Relaxed structures from a DFT study of the gas-phase oxidative addition Ir(acac)(CO)2 + CH3OH → IrH(CH3O)(acac)(CO)2; acac: acetylacetonate

They can include metastable forms and fragments. Learned potentials proposed many of the starting structures.

A free molecule (8 C, 11 H, 1 Ir and 5 O atoms, singlet), relaxed in ωB97X-D3(BJ):
25
pbc="F F F"
Ir 0.818 -0.932 1.177
C 1.759 1.682 -2.235
H 1.22 2.516 -2.704
H 1.9 0.881 -2.979
H 2.757 2.012 -1.912
C 1.017 1.1 -1.056
O 1.687 0.293 -0.351
C -0.325 1.487 -0.836
H -0.752 2.201 -1.54
C -1.151 1.064 0.206
C -2.552 1.612 0.312
H -2.766 2.369 -0.453
H -3.264 0.778 0.21
H -2.697 2.046 1.313
O -0.862 0.233 1.141
C -1.134 -2.635 -0.185
H -0.936 -3.545 0.417
H -1.948 -2.075 0.316
H -1.51 -2.963 -1.172
O 0.016 -1.859 -0.386
C 1.51 0.067 2.644
O 1.882 0.653 3.545
C 2.219 -2.174 1.175
O 3.046 -2.954 1.149
H 0.069 -1.86 2.203
